Relaxed structures: P213 PtAl(100) on I41md NbAs(001)

1 cell of PtAl(100) on 2 of NbAs(001), with [001] along [1-10]; the film is strained by +0.3% and +0.3% in the plane and −0.1% along its normal. The learned potential PET-MAD placed the film on the substrate, for up to three pairs of terminations. DFT then relaxed up to 6 Å on each side of the interface, with the rest of the substrate held and the rest of the film rigid, and the same atoms of each slab alone.

The interface (10 Al, 8 As, 8 Nb and 10 Pt atoms), relaxed in r2SCAN+rVV10:
36
Lattice="3.4535 3.4535 0 -3.4535 3.4535 0 0 0 35.84" pbc="T T F"
As -1.729 5.173 6.888
As 1.724 5.173 6.888
Nb 0 3.447 7.812
Nb 0 6.901 7.812
As 0.001 1.72 9.811
As 0.001 5.173 9.811
Nb -1.725 3.448 10.784
Nb 1.728 3.448 10.784
As 0.003 0.01 12.734
As 0 3.463 12.742
Nb -1.727 1.732 13.696
Nb 1.73 1.739 13.7
As -1.803 3.461 15.663
As 1.806 3.456 15.671
Nb -0.009 5.092 16.516
Nb -0.016 1.83 16.615
Pt 2.631 3.147 18.573
Al -1.89 2.14 18.666
Pt -0.144 3.758 19.312
Al 0.923 1.374 19.36
Al -0.182 5.878 20.939
Pt -1.23 1.38 20.983
Al 0.497 3.1 21.803
Pt -1.891 4.152 21.831
Al -1.905 2.027 23.373
Pt 2.619 3.084 23.367
Al 0.908 1.36 24.253
Pt -0.162 3.741 24.257
Pt -1.244 1.365 25.765
Al -0.176 5.876 25.776
Pt -1.904 4.135 26.611
Al 0.517 3.072 26.671
Pt 2.673 3.057 28.203
Al -1.869 1.976 28.3
Al 0.894 1.383 29.022
Pt -0.186 3.701 28.975

The strained slab of P213 PtAl(100) alone (10 Al and 10 Pt atoms), relaxed in r2SCAN+rVV10:
20
Lattice="3.4535 3.4535 0 -3.4535 3.4535 0 0 0 24" pbc="T T F"
Al -1.966 2.054 6.806
Pt 2.644 3.12 6.848
Al 0.936 1.361 7.497
Pt -0.167 3.708 7.608
Al -0.171 5.868 9.145
Pt -1.235 1.39 9.184
Al 0.487 3.098 10.018
Pt -1.916 4.17 10.023
Al -1.903 2.028 11.563
Pt 2.627 3.09 11.559
Al 0.902 1.368 12.447
Pt -0.169 3.749 12.452
Pt -1.25 1.373 13.96
Al -0.183 5.883 13.971
Pt -1.91 4.142 14.806
Al 0.51 3.08 14.866
Pt 2.666 3.064 16.398
Al -1.875 1.984 16.495
Al 0.887 1.391 17.217
Pt -0.193 3.709 17.17
